Relaxed structures from a DFT study of interstitial C at the coincidence interface of Si-terminated CoSi2(111) with N-terminated WC-type TaN(0001)

They can include metastable forms and reference structures, such as a clean host or a free molecule. Learned potentials proposed many of the starting structures, and made any amorphous part.

A periodic cell (CCo35N48Si70Ta36), relaxed in r2SCAN with the first 45 atoms held:
190
Lattice="9.3964 3.255 0 -7.5171 6.51 0 -0.7754 0.2275 25.0582" pbc="T T T"
Ta 1.243 6.477 20.294
Ta -1.62 7.061 20.345
Ta -4.402 7.584 20.32
Ta 0.317 9.251 20.282
Ta 0.34 1.654 20.4
Ta -2.516 2.176 20.389
Ta 5.021 3.206 20.403
Ta 2.19 3.766 20.399
Ta -0.641 4.386 20.411
Ta -3.502 4.877 20.402
Ta -6.312 5.417 20.385
Ta 4.037 5.917 20.4
N -1.221 1.073 21.616
N 5.325 4.849 21.649
N 1.466 8.096 21.562
N -2.223 3.815 21.657
N -5.101 4.271 21.656
N -0.349 6.086 21.668
N -5.903 7.038 21.727
N -1.121 8.677 21.718
N 3.455 2.626 21.77
N 0.604 3.313 21.799
N 2.375 5.402 21.755
N -3.159 6.54 21.75
Si 0.085 7.573 22.545
Si -4.241 7.507 22.83
Si 1.646 4.193 22.98
Si -0.588 0.895 23.198
Si -2.207 4.074 23.346
Si 5.314 4.475 23.313
Si 3.679 7.435 23.266
Co -2.213 6.383 23.612
Co -6.064 6.495 23.664
Co 6.92 2.899 23.793
Co 3.489 3.047 23.754
Co 1.75 6.306 23.801
Co -0.223 3.015 23.899
Co -4.011 3.235 24.411
Si -0.274 5.268 24.539
Si -4.089 5.486 24.519
Si 1.522 8.485 24.531
Si -2.158 1.924 24.7
Si 1.625 2.029 24.684
Si 3.479 5.184 24.723
Si -2.314 8.387 24.719
Si -1.401 6.019 0.985
Si 2.322 6.036 1.03
Si -5.231 6.058 0.987
Si 0.388 9.245 1.048
Si 0.451 2.767 1.108
Si 4.185 2.779 1.093
Si 6.028 5.916 1.454
Co -3.317 4.905 1.69
Co 0.435 4.946 1.781
Co 2.303 8.212 1.759
Co -1.437 1.629 1.896
Co 2.324 1.66 1.867
Co 4.128 4.902 1.938
Co -1.486 8.153 1.87
Si 0.448 0.58 2.645
Si -1.426 3.85 2.617
Si -3.348 7.055 2.625
Si 0.433 7.106 2.572
Si 4.146 7.133 2.616
Si 2.259 3.823 2.668
Si 6.044 3.777 2.709
Si -3.355 4.905 4.075
Si 0.403 4.899 4.113
Si 2.296 8.191 4.103
Si -1.498 1.621 4.196
Si 2.266 1.657 4.165
Si 4.126 4.895 4.215
Si -1.499 8.169 4.168
Co 0.429 7.093 4.84
Co -1.491 3.794 4.898
Co -3.393 7.07 4.916
Co 4.174 7.101 4.894
Co 0.395 0.577 4.96
Co 2.244 3.801 4.974
Co 5.994 3.817 5.003
Si -1.462 5.998 5.515
Si 2.284 6.006 5.646
Si -5.271 5.991 5.719
Si 6.016 5.983 5.743
Si 0.385 9.248 5.673
Si 0.376 2.725 5.761
Si 4.122 2.729 5.758
Si 0.421 7.122 7.115
Si -1.51 3.756 7.167
Si -3.475 7.141 7.193
Si 4.112 7.052 7.166
Si 0.352 0.584 7.261
Si 2.247 3.77 7.251
Si 5.952 3.819 7.292
Co -1.505 6.053 7.737
Co 2.3 5.974 7.947
Co 0.349 9.243 7.975
Co -5.328 5.947 8.079
Co 5.962 5.997 8.149
Co 4.058 2.707 8.165
Co 0.33 2.753 8.173
Si -3.323 4.974 8.311
Si 0.349 5.004 8.409
Si -1.525 8.116 8.725
Si 2.155 8.076 8.797
Si -1.555 1.585 8.85
Si 2.202 1.579 8.931
Si 4.065 4.842 8.898
Si -1.615 5.86 10.021
Si 2.138 5.816 10.217
Si 0.278 9.132 10.204
Si -5.567 5.84 10.342
Si 0.32 2.359 10.439
Si 4.096 2.494 10.447
Co -3.575 4.679 10.404
Si 5.913 5.669 10.401
Co 0.181 4.553 10.517
Co -1.495 7.976 11.05
Co -1.58 1.39 11.202
Co 1.897 7.881 11.178
Co 2.163 1.319 11.31
Co 4.001 4.815 11.366
Si -1.776 3.744 11.543
Si -3.379 6.61 11.565
Si 4.088 7.065 11.634
Si 0.094 6.459 11.657
C 3.079 3.014 11.997
Si 6.007 3.607 12.002
Si 1.583 4.101 12.125
Si -7.408 6.635 12.218
N -1.177 1.053 13.149
N 1.614 8.26 13.14
N -1.275 8.743 13.125
N -2.135 3.816 13.231
N 5.275 4.744 13.162
N -6.018 7.099 13.189
N 3.424 2.735 13.326
N -5.037 4.284 13.262
N 2.399 5.299 13.267
N -0.287 6.018 13.276
N -3.157 6.493 13.256
N 0.666 3.305 13.379
Ta -2.507 2.159 14.489
Ta -3.455 4.859 14.517
Ta -6.244 5.413 14.545
Ta 4.063 5.91 14.522
Ta 1.274 6.547 14.53
Ta -1.576 7.076 14.513
Ta -4.42 7.57 14.54
Ta 0.306 9.221 14.51
Ta 0.304 1.674 14.583
Ta 4.991 3.217 14.589
Ta -0.632 4.371 14.571
Ta 2.184 3.789 14.698
N -1.269 1.096 16.011
N -2.205 3.788 16.007
N -5.02 4.312 16.008
N 5.318 4.876 16.018
N -0.318 5.985 16.01
N -3.147 6.499 15.998
N -5.97 7.055 16.029
N 1.568 8.147 16.007
N -1.256 8.672 16.015
N 3.441 2.691 16.066
N 0.603 3.265 16.089
N 2.507 5.435 16.053
Ta -6.273 5.418 17.45
Ta 1.242 6.512 17.438
Ta -1.583 7.048 17.436
Ta 0.304 9.227 17.427
Ta 0.296 1.63 17.477
Ta -2.519 2.173 17.455
Ta 5.006 3.25 17.472
Ta 2.182 3.793 17.506
Ta -0.65 4.344 17.477
Ta -3.462 4.871 17.454
Ta 4.067 5.961 17.468
Ta -4.399 7.582 17.452
N 1.555 8.136 18.845
N -1.257 1.106 18.882
N 3.445 2.704 18.907
N 0.609 3.269 18.926
N -2.214 3.807 18.918
N -5.04 4.328 18.909
N 5.317 4.867 18.915
N 2.497 5.41 18.895
N -0.34 5.976 18.872
N -3.155 6.493 18.88
N -5.974 7.043 18.896
N -1.263 8.673 18.867

A periodic cell (CCo35N48Si70Ta36), relaxed in r2SCAN with the first 45 atoms held:
190
Lattice="9.3964 3.255 0 -7.5171 6.51 0 -0.7754 0.2275 25.0582" pbc="T T T"
Ta 1.243 6.477 20.294
Ta -1.62 7.061 20.345
Ta -4.402 7.584 20.32
Ta 0.317 9.251 20.282
Ta 0.34 1.654 20.4
Ta -2.516 2.176 20.389
Ta 5.021 3.206 20.403
Ta 2.19 3.766 20.399
Ta -0.641 4.386 20.411
Ta -3.502 4.877 20.402
Ta -6.312 5.417 20.385
Ta 4.037 5.917 20.4
N -1.221 1.073 21.616
N 5.325 4.849 21.649
N 1.466 8.096 21.562
N -2.223 3.815 21.657
N -5.101 4.271 21.656
N -0.349 6.086 21.668
N -5.903 7.038 21.727
N -1.121 8.677 21.718
N 3.455 2.626 21.77
N 0.604 3.313 21.799
N 2.375 5.402 21.755
N -3.159 6.54 21.75
Si 0.085 7.573 22.545
Si -4.241 7.507 22.83
Si 1.646 4.193 22.98
Si -0.588 0.895 23.198
Si -2.207 4.074 23.346
Si 5.314 4.475 23.313
Si 3.679 7.435 23.266
Co -2.213 6.383 23.612
Co -6.064 6.495 23.664
Co 6.92 2.899 23.793
Co 3.489 3.047 23.754
Co 1.75 6.306 23.801
Co -0.223 3.015 23.899
Co -4.011 3.235 24.411
Si -0.274 5.268 24.539
Si -4.089 5.486 24.519
Si 1.522 8.485 24.531
Si -2.158 1.924 24.7
Si 1.625 2.029 24.684
Si 3.479 5.184 24.723
Si -2.314 8.387 24.719
Si -5.25 6.045 0.988
Si -1.416 6.009 0.991
Si 2.306 6.023 1.031
Si 0.375 9.239 1.048
Si 0.444 2.762 1.107
Si 4.181 2.764 1.092
Si 6 5.9 1.45
Co -3.345 4.885 1.686
Co 0.418 4.938 1.795
Co 2.274 8.194 1.764
Co -1.455 1.632 1.888
Co 2.318 1.649 1.862
Co 4.106 4.881 1.936
Co -1.488 8.137 1.875
Si 0.432 0.568 2.607
Si -1.449 3.845 2.623
Si -3.355 7.035 2.616
Si 0.409 7.083 2.627
Si 4.114 7.11 2.611
Si 2.237 3.808 2.671
Si 6.029 3.76 2.696
Si -3.386 4.875 4.077
Si 0.365 4.884 4.136
Si 2.23 8.14 4.111
Si -1.534 1.628 4.187
Si 2.26 1.636 4.159
Si 4.097 4.852 4.213
Si -1.499 8.132 4.175
Co 0.347 0.553 4.887
Co -1.529 3.804 4.909
Co -3.368 7.035 4.897
Co 0.373 7.035 4.938
Co 4.112 7.039 4.887
Co 2.219 3.787 4.975
Co 5.98 3.791 4.977
Si -5.286 5.968 5.544
Si 0.34 2.71 5.715
Si 4.101 2.698 5.726
Si 2.226 5.949 5.727
Si -1.507 5.955 5.72
Si 5.988 5.963 5.715
Si 0.357 9.211 5.67
Si 0.257 0.568 7.179
Si -1.518 3.749 7.186
Si 0.325 6.998 7.24
Si 4.035 6.972 7.166
Si -3.408 7.085 7.165
Si 2.203 3.765 7.264
Si 5.923 3.786 7.261
Co -5.378 5.98 7.774
Co 0.279 9.186 7.96
Co 0.308 2.713 8.061
Co 4.057 2.667 8.084
Co -1.543 5.891 8.096
Co 2.212 5.911 8.096
Co 5.971 5.965 8.069
Si -3.544 4.92 8.289
Si 2.192 8.142 8.638
Si -1.538 1.56 8.793
Si 2.165 1.559 8.753
Si -1.568 8.099 8.808
Si 0.384 4.838 8.907
Si 4.09 4.821 8.868
Si -5.206 5.789 10.015
Si 0.287 9.148 10.201
Si 0.335 2.7 10.326
Si 6.052 5.715 10.324
Si 4.013 2.571 10.382
Co -3.243 4.718 10.381
Si -1.363 5.97 10.352
Si 2.275 6.014 10.365
Co 2.283 8.194 10.895
Co 1.967 1.219 11.049
Co -1.444 1.443 11.149
Co -1.534 8.091 11.121
Co 4.161 4.843 11.178
Co 0.385 4.871 11.35
Si -3.4 6.736 11.541
Si -1.63 3.737 11.618
Si 4.348 7.191 11.555
Si 0.359 7.188 11.893
Si 6.034 3.727 11.964
C 2.345 4.937 11.978
Si 2.112 3.1 12.168
Si -7.433 6.652 12.289
N 1.536 8.204 12.991
N -1.179 1.074 13.15
N -0.159 6.033 13.139
N -1.295 8.791 13.113
N -5.001 4.316 13.232
N 5.318 4.789 13.182
N -3.196 6.521 13.235
N -6.011 7.085 13.178
N 0.745 3.244 13.335
N -2.123 3.796 13.259
N 2.487 5.411 13.297
N 3.354 2.734 13.361
Ta -2.491 2.171 14.514
Ta -0.582 4.381 14.528
Ta -3.425 4.875 14.509
Ta -6.247 5.405 14.532
Ta 4.099 5.954 14.53
Ta -1.571 7.074 14.462
Ta 0.288 9.231 14.514
Ta 0.309 1.66 14.599
Ta 4.966 3.237 14.569
Ta 1.289 6.547 14.563
Ta -4.418 7.583 14.558
Ta 2.195 3.82 14.704
N -1.269 1.096 16.02
N -2.18 3.8 15.999
N -5.007 4.336 16
N 5.327 4.878 16.021
N -0.314 5.982 15.994
N -3.131 6.509 15.989
N -5.963 7.05 16.035
N 1.565 8.159 16.013
N -1.261 8.676 15.992
N 3.439 2.701 16.08
N 0.608 3.271 16.078
N 2.515 5.451 16.057
Ta -6.269 5.424 17.45
Ta 1.245 6.519 17.442
Ta -1.578 7.052 17.424
Ta 0.304 9.231 17.427
Ta 0.3 1.634 17.48
Ta -2.514 2.179 17.458
Ta 5.008 3.255 17.469
Ta 2.186 3.8 17.508
Ta -0.644 4.349 17.468
Ta -3.452 4.878 17.45
Ta 4.073 5.968 17.47
Ta -4.394 7.585 17.455
N 1.557 8.14 18.846
N -1.254 1.107 18.883
N 3.447 2.707 18.907
N 0.611 3.271 18.925
N -2.209 3.812 18.916
N -5.037 4.332 18.907
N 5.319 4.871 18.914
N 2.501 5.414 18.895
N -0.339 5.979 18.868
N -3.15 6.495 18.878
N -5.973 7.044 18.897
N -1.263 8.674 18.865

A periodic cell (CCo35N48Si70Ta36), relaxed in r2SCAN with the first 45 atoms held:
190
Lattice="9.3964 3.255 0 -7.5171 6.51 0 -0.7754 0.2275 25.0582" pbc="T T T"
Ta 1.243 6.477 20.294
Ta -1.62 7.061 20.345
Ta -4.402 7.584 20.32
Ta 0.317 9.251 20.282
Ta 0.34 1.654 20.4
Ta -2.516 2.176 20.389
Ta 5.021 3.206 20.403
Ta 2.19 3.766 20.399
Ta -0.641 4.386 20.411
Ta -3.502 4.877 20.402
Ta -6.312 5.417 20.385
Ta 4.037 5.917 20.4
N -1.221 1.073 21.616
N 5.325 4.849 21.649
N 1.466 8.096 21.562
N -2.223 3.815 21.657
N -5.101 4.271 21.656
N -0.349 6.086 21.668
N -5.903 7.038 21.727
N -1.121 8.677 21.718
N 3.455 2.626 21.77
N 0.604 3.313 21.799
N 2.375 5.402 21.755
N -3.159 6.54 21.75
Si 0.085 7.573 22.545
Si -4.241 7.507 22.83
Si 1.646 4.193 22.98
Si -0.588 0.895 23.198
Si -2.207 4.074 23.346
Si 5.314 4.475 23.313
Si 3.679 7.435 23.266
Co -2.213 6.383 23.612
Co -6.064 6.495 23.664
Co 6.92 2.899 23.793
Co 3.489 3.047 23.754
Co 1.75 6.306 23.801
Co -0.223 3.015 23.899
Co -4.011 3.235 24.411
Si -0.274 5.268 24.539
Si -4.089 5.486 24.519
Si 1.522 8.485 24.531
Si -2.158 1.924 24.7
Si 1.625 2.029 24.684
Si 3.479 5.184 24.723
Si -2.314 8.387 24.719
Si -1.392 6.017 0.981
Si 2.334 6.041 1.027
Si -5.222 6.057 0.989
Si 0.397 9.244 1.045
Si 0.463 2.768 1.106
Si 4.193 2.781 1.091
Si 6.05 5.913 1.453
Co -3.304 4.9 1.688
Co 0.451 4.951 1.773
Co 2.312 8.215 1.761
Co -1.416 1.625 1.895
Co 2.335 1.661 1.866
Co 4.143 4.907 1.93
Co -1.478 8.15 1.864
Si -1.404 3.85 2.61
Si -3.337 7.05 2.616
Si 0.442 7.108 2.569
Si 4.159 7.135 2.616
Si 0.465 0.58 2.655
Si 2.274 3.826 2.66
Si 6.061 3.775 2.691
Si -3.323 4.899 4.072
Si 0.431 4.914 4.1
Si 2.314 8.199 4.105
Si -1.461 1.624 4.192
Si 2.291 1.658 4.163
Si 4.15 4.905 4.206
Si -1.48 8.163 4.158
Co 0.444 7.099 4.838
Co -1.438 3.802 4.889
Co -3.37 7.056 4.902
Co 4.193 7.114 4.895
Co 0.428 0.579 4.979
Co 2.263 3.81 4.964
Co 6.027 3.815 4.968
Si -1.439 5.999 5.534
Si 2.301 6.016 5.628
Si 4.148 2.725 5.713
Si -5.242 5.995 5.749
Si 6.059 5.995 5.677
Si 0.411 9.249 5.675
Si 0.414 2.722 5.773
Si 0.445 7.12 7.118
Si -1.426 3.782 7.155
Si 2.263 3.78 7.241
Si 6.016 3.804 7.238
Si -3.421 7.125 7.17
Si 4.148 7.079 7.17
Si 0.402 0.57 7.277
Co -1.454 6.063 7.771
Co 2.301 6 7.913
Co -3.336 2.766 8.008
Co 0.388 9.228 7.981
Co 4.105 2.699 8.07
Co 0.386 2.735 8.23
Co -5.271 5.971 8.164
Si -3.265 4.968 8.311
Si 0.39 4.995 8.5
Si 4.139 4.896 8.634
Si -1.516 1.571 8.81
Si -1.516 8.134 8.752
Si 2.203 8.084 8.823
Si 2.263 1.629 8.961
Si -1.579 5.888 10.057
Si 2.161 5.838 10.219
Si 0.283 9.12 10.206
Si 6.07 5.725 10.261
Si 4.12 2.616 10.368
Co -3.575 4.759 10.406
Si -5.535 5.953 10.423
Si 0.301 2.31 10.488
Co 0.175 4.55 10.613
Co 4.136 4.892 10.846
Co -1.5 8.009 11.091
Co -1.581 1.365 11.19
Co 1.941 7.913 11.194
Co 2.251 1.483 11.451
Si -1.818 3.781 11.55
Si -3.381 6.698 11.577
Si 4.111 7.083 11.617
Si 0.145 6.493 11.666
C 1.074 3.253 11.951
Si 5.905 3.682 11.983
Si 2.713 4.018 12.164
Si -7.462 6.613 12.269
N -1.297 8.77 13.115
N -1.204 1.055 13.159
N -2.151 3.815 13.237
N 5.322 4.786 13.238
N -6.047 7.103 13.182
N 1.608 8.247 13.154
N 3.364 2.798 13.311
N 0.629 3.246 13.299
N -5.031 4.272 13.263
N 2.488 5.325 13.343
N -0.267 6.02 13.266
N -3.168 6.506 13.259
Ta -2.508 2.164 14.508
Ta -0.631 4.369 14.54
Ta -3.451 4.872 14.521
Ta 1.279 6.532 14.53
Ta -1.586 7.077 14.5
Ta -4.436 7.598 14.526
Ta 0.287 9.214 14.514
Ta 0.282 1.649 14.597
Ta 4.967 3.223 14.587
Ta -6.245 5.416 14.552
Ta 4.077 5.927 14.565
Ta 2.159 3.787 14.704
N -1.28 1.087 16.023
N -2.205 3.793 16.008
N -5.018 4.324 16.02
N 5.319 4.87 16.041
N -0.318 5.984 16
N -3.152 6.509 15.994
N -5.967 7.053 16.034
N 1.562 8.142 16.006
N -1.268 8.672 16.011
N 3.428 2.691 16.076
N 0.59 3.257 16.074
N 2.506 5.433 16.067
Ta 1.239 6.512 17.439
Ta -1.586 7.048 17.431
Ta 0.298 9.225 17.428
Ta 0.292 1.629 17.48
Ta -2.522 2.174 17.463
Ta 5.001 3.25 17.476
Ta 2.175 3.793 17.508
Ta -0.652 4.345 17.469
Ta -3.462 4.875 17.456
Ta -6.276 5.419 17.453
Ta 4.065 5.962 17.48
Ta -4.402 7.581 17.453
N 1.553 8.135 18.846
N -1.259 1.104 18.884
N 3.442 2.704 18.908
N 0.605 3.268 18.926
N -2.213 3.809 18.918
N -5.04 4.33 18.912
N 5.315 4.867 18.919
N 2.495 5.408 18.898
N -0.342 5.975 18.869
N -3.155 6.494 18.881
N -5.977 7.043 18.898
N -1.265 8.672 18.869

A periodic cell (CCo35N48Si70Ta36), relaxed in r2SCAN with the first 45 atoms held:
190
Lattice="9.3964 3.255 0 -7.5171 6.51 0 -0.7754 0.2275 25.0582" pbc="T T T"
Ta 1.243 6.477 20.294
Ta -1.62 7.061 20.345
Ta -4.402 7.584 20.32
Ta 0.317 9.251 20.282
Ta 0.34 1.654 20.4
Ta -2.516 2.176 20.389
Ta 5.021 3.206 20.403
Ta 2.19 3.766 20.399
Ta -0.641 4.386 20.411
Ta -3.502 4.877 20.402
Ta -6.312 5.417 20.385
Ta 4.037 5.917 20.4
N -1.221 1.073 21.616
N 5.325 4.849 21.649
N 1.466 8.096 21.562
N -2.223 3.815 21.657
N -5.101 4.271 21.656
N -0.349 6.086 21.668
N -5.903 7.038 21.727
N -1.121 8.677 21.718
N 3.455 2.626 21.77
N 0.604 3.313 21.799
N 2.375 5.402 21.755
N -3.159 6.54 21.75
Si 0.085 7.573 22.545
Si -4.241 7.507 22.83
Si 1.646 4.193 22.98
Si -0.588 0.895 23.198
Si -2.207 4.074 23.346
Si 5.314 4.475 23.313
Si 3.679 7.435 23.266
Co -2.213 6.383 23.612
Co -6.064 6.495 23.664
Co 6.92 2.899 23.793
Co 3.489 3.047 23.754
Co 1.75 6.306 23.801
Co -0.223 3.015 23.899
Co -4.011 3.235 24.411
Si -0.274 5.268 24.539
Si -4.089 5.486 24.519
Si 1.522 8.485 24.531
Si -2.158 1.924 24.7
Si 1.625 2.029 24.684
Si 3.479 5.184 24.723
Si -2.314 8.387 24.719
Si -5.254 6.022 0.981
Si -1.423 5.989 0.982
Si 2.299 5.995 1.03
Si 0.367 9.212 1.049
Si 0.43 2.73 1.109
Si 4.165 2.744 1.091
Si 5.989 5.863 1.445
Co -3.346 4.855 1.676
Co 0.404 4.908 1.781
Co 2.278 8.168 1.754
Co -1.467 1.593 1.891
Co 2.298 1.616 1.861
Co 4.093 4.853 1.943
Co -1.512 8.113 1.869
Si 0.411 0.528 2.628
Si -1.462 3.804 2.61
Si -3.378 6.997 2.605
Si 0.401 7.061 2.572
Si 4.11 7.082 2.606
Si 6.009 3.726 2.711
Si 2.221 3.771 2.669
Si -3.412 4.816 4.066
Si 0.34 4.819 4.114
Si 2.23 8.099 4.097
Si -1.565 1.541 4.194
Si 2.205 1.568 4.157
Si 4.064 4.782 4.217
Si -1.553 8.08 4.165
Co 0.362 7 4.846
Co 0.314 0.486 4.931
Co -1.552 3.712 4.896
Co -3.449 6.972 4.883
Co 4.108 6.985 4.884
Co 2.17 3.704 4.969
Co 5.942 3.72 5.004
Si -1.536 5.91 5.548
Si -5.337 5.89 5.641
Si 2.21 5.903 5.636
Si 4.057 2.622 5.728
Si 5.956 5.884 5.732
Si 0.319 9.141 5.699
Si 0.296 2.622 5.755
Si 0.318 6.968 7.121
Si 0.228 0.455 7.228
Si 2.15 3.615 7.239
Si -1.601 3.657 7.165
Si 4.025 6.896 7.17
Si -3.56 6.983 7.154
Si 5.899 3.67 7.292
Co -1.615 5.929 7.795
Co -5.463 5.818 7.936
Co 2.175 5.809 7.936
Co 0.276 9.058 8.021
Co 3.985 2.549 8.092
Co 5.929 5.872 8.125
Co 0.228 2.602 8.161
Si 0.219 4.834 8.449
Si -3.493 4.858 8.354
Si 2.114 1.403 8.84
Si 4.003 4.726 8.765
Si 2.097 7.896 8.807
Si -1.627 7.997 8.79
Si -1.628 1.397 8.862
Si -1.682 5.717 10.063
Si 1.965 5.52 10.195
Si -5.507 5.56 10.203
Si 0.265 8.875 10.299
Si 0.252 2.141 10.396
Si 3.933 2.302 10.389
Si 5.874 5.45 10.364
Co -3.496 4.426 10.454
Co 0.096 4.356 10.56
Co 3.829 4.502 11.03
Co -1.614 7.843 11.095
Co 2.047 1.039 11.189
Co 7.772 4.448 11.227
Co 2.014 7.595 11.224
Si -1.783 3.52 11.598
Si 0.047 6.377 11.62
Si -3.481 6.468 11.566
Si 4.316 7.021 11.765
Si 2.075 3.101 12.039
Si 5.809 3.587 12.02
C 2.853 5.884 11.974
Si -7.441 6.514 12.216
N -1.313 8.756 13.149
N -1.175 1.035 13.161
N 0.751 3.308 13.233
N -6.014 7.059 13.154
N 1.641 8.252 13.159
N 3.357 2.805 13.289
N -2.12 3.786 13.263
N 5.34 4.808 13.272
N 2.53 5.529 13.272
N -0.244 6.027 13.267
N -3.171 6.492 13.253
N -4.954 4.343 13.351
Ta 0.327 1.682 14.537
Ta -2.474 2.163 14.526
Ta -0.572 4.378 14.522
Ta -1.572 7.093 14.496
Ta -4.409 7.613 14.516
Ta 0.299 9.226 14.518
Ta 4.961 3.243 14.596
Ta 2.201 3.87 14.631
Ta -3.394 4.88 14.562
Ta -6.223 5.437 14.571
Ta 4.133 5.965 14.603
Ta 1.275 6.589 14.557
N -1.248 1.102 16.013
N 0.632 3.283 16.046
N -2.167 3.799 16.018
N -4.991 4.346 16.045
N -0.309 5.992 16
N -3.134 6.527 16
N -5.952 7.078 16.022
N 1.577 8.172 16.021
N -1.261 8.688 16.012
N 3.43 2.72 16.055
N 5.341 4.879 16.057
N 2.527 5.466 16.055
Ta 1.25 6.525 17.441
Ta -1.574 7.058 17.433
Ta -4.392 7.598 17.447
Ta 0.311 9.239 17.43
Ta 0.31 1.645 17.463
Ta -2.502 2.183 17.467
Ta 5.009 3.26 17.477
Ta 2.189 3.81 17.488
Ta -0.632 4.354 17.463
Ta -3.444 4.886 17.468
Ta -6.263 5.437 17.46
Ta 4.078 5.974 17.49
N 1.561 8.143 18.847
N -1.245 1.111 18.883
N 3.444 2.712 18.904
N 0.618 3.274 18.918
N -2.201 3.814 18.919
N -5.034 4.338 18.916
N 5.323 4.872 18.921
N 2.5 5.415 18.895
N -0.334 5.981 18.868
N -3.149 6.503 18.881
N -5.97 7.055 18.895
N -1.26 8.678 18.868

A periodic cell (CCo35N48Si70Ta36), relaxed in r2SCAN with the first 45 atoms held:
190
Lattice="9.3964 3.255 0 -7.5171 6.51 0 -0.7754 0.2275 25.0582" pbc="T T T"
Ta 1.243 6.477 20.294
Ta -1.62 7.061 20.345
Ta -4.402 7.584 20.32
Ta 0.317 9.251 20.282
Ta 0.34 1.654 20.4
Ta -2.516 2.176 20.389
Ta 5.021 3.206 20.403
Ta 2.19 3.766 20.399
Ta -0.641 4.386 20.411
Ta -3.502 4.877 20.402
Ta -6.312 5.417 20.385
Ta 4.037 5.917 20.4
N -1.221 1.073 21.616
N 5.325 4.849 21.649
N 1.466 8.096 21.562
N -2.223 3.815 21.657
N -5.101 4.271 21.656
N -0.349 6.086 21.668
N -5.903 7.038 21.727
N -1.121 8.677 21.718
N 3.455 2.626 21.77
N 0.604 3.313 21.799
N 2.375 5.402 21.755
N -3.159 6.54 21.75
Si 0.085 7.573 22.545
Si -4.241 7.507 22.83
Si 1.646 4.193 22.98
Si -0.588 0.895 23.198
Si -2.207 4.074 23.346
Si 5.314 4.475 23.313
Si 3.679 7.435 23.266
Co -2.213 6.383 23.612
Co -6.064 6.495 23.664
Co 6.92 2.899 23.793
Co 3.489 3.047 23.754
Co 1.75 6.306 23.801
Co -0.223 3.015 23.899
Co -4.011 3.235 24.411
Si -0.274 5.268 24.539
Si -4.089 5.486 24.519
Si 1.522 8.485 24.531
Si -2.158 1.924 24.7
Si 1.625 2.029 24.684
Si 3.479 5.184 24.723
Si -2.314 8.387 24.719
Si -1.399 6.033 0.98
Si -5.228 6.071 0.982
Si 2.328 6.053 1.026
Si 0.398 9.262 1.043
Si 0.457 2.787 1.1
Si 4.191 2.793 1.087
Si 6.04 5.938 1.452
Co -3.314 4.921 1.684
Co 0.439 4.968 1.773
Co 2.307 8.228 1.754
Co -1.426 1.653 1.882
Co 2.329 1.678 1.856
Co 4.14 4.921 1.923
Co -1.474 8.171 1.861
Si 0.456 0.601 2.628
Si 2.266 3.849 2.635
Si -1.417 3.875 2.606
Si -3.338 7.075 2.594
Si 0.44 7.126 2.566
Si 4.152 7.153 2.604
Si 6.06 3.8 2.68
Si 2.28 1.698 4.148
Si -3.344 4.944 4.058
Si 0.413 4.947 4.098
Si 2.309 8.226 4.091
Si -1.469 1.674 4.171
Si 4.145 4.941 4.192
Si -1.473 8.214 4.154
Co 0.442 7.137 4.838
Co 0.412 0.617 4.937
Co -1.478 3.846 4.883
Co 2.258 3.85 4.928
Co -3.367 7.113 4.869
Co 4.188 7.138 4.881
Co 6.03 3.88 4.957
Si -1.451 6.044 5.516
Si 2.298 6.047 5.631
Si 0.392 2.775 5.721
Si 4.153 2.783 5.674
Si -5.242 6.037 5.669
Si 6.041 6.04 5.72
Si 0.402 9.296 5.658
Si -1.488 3.829 7.147
Si 4.145 7.098 7.144
Si -3.409 7.192 7.131
Si 0.444 7.181 7.109
Si 0.381 0.639 7.231
Si 2.266 3.864 7.187
Si 6.029 3.898 7.225
Co -1.47 6.115 7.749
Co 2.311 6.044 7.94
Co 4.135 2.817 8.018
Co -5.27 5.982 7.995
Co 0.381 9.307 7.964
Co -3.391 2.81 8.145
Co 0.353 2.83 8.107
Si -3.29 5.038 8.318
Si 0.376 5.052 8.426
Si 2.271 1.681 8.661
Si -1.489 8.181 8.696
Si -1.518 1.652 8.842
Si 4.1 4.967 8.797
Si 2.188 8.148 8.776
Si -1.583 5.92 10.02
Si 4.361 2.885 10.209
Si 2.156 5.855 10.213
Si 0.314 9.193 10.193
Si -5.595 5.938 10.307
Si 0.375 2.32 10.387
Co -3.596 4.823 10.431
Si 5.915 5.758 10.403
C 1.906 1.279 10.479
Co 0.205 4.528 10.528
Co -1.497 8.061 11.047
Co -1.544 1.454 11.211
Co 1.937 7.929 11.156
Co 3.977 4.899 11.403
Si -1.799 3.817 11.562
Si -3.298 6.693 11.625
Si 4.105 7.16 11.637
Co 3.065 2.179 11.707
Si 0.119 6.481 11.651
Si 6.043 3.652 12.04
Si 1.66 4.024 12.118
Si -7.465 6.588 12.318
N -1.28 8.744 13.131
N -1.22 1.046 13.172
N -2.145 3.814 13.249
N 5.285 4.746 13.184
N 2.44 5.256 13.203
N 1.602 8.226 13.159
N -5.039 4.283 13.287
N -0.293 6.019 13.263
N -3.139 6.442 13.299
N -6.074 7.031 13.259
N 3.409 2.685 13.402
N 0.663 3.278 13.359
Ta -2.51 2.158 14.515
Ta -3.46 4.839 14.545
Ta 4.063 5.896 14.527
Ta 1.274 6.528 14.518
Ta -1.576 7.07 14.525
Ta -4.44 7.556 14.54
Ta 0.288 9.207 14.534
Ta 0.297 1.666 14.599
Ta 4.975 3.216 14.602
Ta -0.625 4.365 14.564
Ta -6.257 5.391 14.578
Ta 2.191 3.774 14.692
N -1.276 1.089 16.025
N -2.204 3.783 16.018
N -5.022 4.302 16.025
N 5.314 4.869 16.032
N 2.507 5.424 16.048
N -0.318 5.976 16.009
N -3.15 6.492 16.01
N -5.98 7.046 16.046
N 1.559 8.13 16.015
N -1.264 8.668 16.025
N 3.434 2.68 16.081
N 0.603 3.261 16.088
Ta 1.24 6.503 17.438
Ta -1.585 7.042 17.44
Ta 0.3 9.22 17.435
Ta 0.293 1.626 17.484
Ta -2.521 2.169 17.465
Ta 5.002 3.244 17.48
Ta 2.179 3.787 17.507
Ta -0.65 4.339 17.477
Ta -3.464 4.866 17.464
Ta -6.277 5.411 17.461
Ta 4.064 5.953 17.472
Ta -4.403 7.574 17.461
N 1.552 8.13 18.849
N -1.258 1.103 18.887
N 3.443 2.701 18.91
N 0.608 3.267 18.928
N -2.214 3.805 18.921
N -5.041 4.323 18.913
N 5.315 4.864 18.918
N 2.494 5.405 18.896
N -0.34 5.972 18.873
N -3.155 6.49 18.885
N -5.977 7.039 18.901
N -1.264 8.669 18.872
